Relaxed point defects in Ba3SrTi4O12 (I4mm)

Each is one defect in a periodic cell, named by the atoms that it adds and removes. Nearby atoms may have rearranged, and its site needn't be the most stable one. Unless it was free, the lattice is the bulk crystal's, which may come from another functional.

Ti in place of one Sr atom (Ba12O48Sr3Ti17, charge +1, atomic moments summing to 0.9 μB), loosely relaxed in r2SCAN:
80
Lattice="-7.9115 7.9115 0 7.9115 7.9115 0 0 7.9115 -8.1232" pbc="T T T"
Ba -0.007 11.878 -8.117
Ba -3.944 15.823 -8.117
Ba 3.952 15.823 -8.114
Ba 7.894 15.819 -8.105
Ba -0.006 19.775 -8.117
Sr -3.969 11.868 -7.995
Sr 3.943 11.866 -7.994
Ba -0.013 15.819 -8.021
O 0.013 9.921 -6.218
O -1.984 11.873 -6.185
O 2.017 11.87 -6.19
O -3.929 13.825 -6.18
O 3.979 13.821 -6.18
O -5.893 15.822 -6.228
O 5.912 15.823 -6.22
O -3.929 17.82 -6.182
O 3.979 17.824 -6.182
O -1.984 19.772 -6.185
O 2.017 19.775 -6.19
O 0.013 21.724 -6.216
O 0.028 13.857 -6.136
O -1.949 15.822 -6.14
O 1.987 15.822 -6.148
O 0.028 17.787 -6.137
Ti -1.976 9.849 -6.006
Ti 1.9 9.846 -6.009
Ti -2.021 13.833 -6.022
Ti 1.958 13.83 -6.016
Ti -6.012 13.888 -6.01
Ti 5.937 13.886 -6.007
Ti -2.021 17.813 -6.022
Ti 1.959 17.815 -6.015
O -1.96 9.876 -4.18
O 1.967 9.873 -4.186
O -5.942 13.86 -4.186
O -1.954 13.86 -4.163
O 1.972 13.861 -4.159
O 5.949 13.857 -4.18
O -1.952 17.785 -4.163
O 1.97 17.784 -4.159
Ba 3.926 7.915 -4.095
Ba -0.002 11.846 -4.093
Ba -3.973 11.864 -4.107
Ba 3.938 11.861 -4.107
Sr -0.024 15.823 -4.059
Ba 3.963 15.827 -4.093
Ba -0.002 19.798 -4.093
Ti -0.001 7.91 -3.003
O 0.007 6.08 -2.21
O -1.826 7.911 -2.222
O 1.834 7.91 -2.211
O 0.008 9.741 -2.209
O -3.935 9.879 -2.104
O 3.943 9.875 -2.109
O 1.964 11.848 -2.112
O -5.947 11.885 -2.112
O -1.961 11.85 -2.115
O 5.951 11.883 -2.115
O -3.969 13.858 -2.11
O 0.004 13.862 -2.122
O 3.977 13.854 -2.105
O -1.955 15.822 -2.131
O 1.961 15.822 -2.123
O 0.005 17.782 -2.121
Ti -2.058 5.859 -1.972
Ti 2.046 5.857 -1.971
Ti -5.969 9.866 -1.989
Ti 5.943 9.867 -1.99
Ti -2.059 9.963 -1.973
Ti 2.047 9.964 -1.972
Ti -1.968 13.867 -1.989
Ti 1.942 13.868 -1.988
O -5.898 9.918 -0.155
O 5.912 9.919 -0.159
O -2.001 13.815 -0.159
O 2.015 13.816 -0.155
O -1.982 5.921 -0.135
O 2.001 5.919 -0.134
O -1.98 9.901 -0.135
O 2 9.903 -0.135
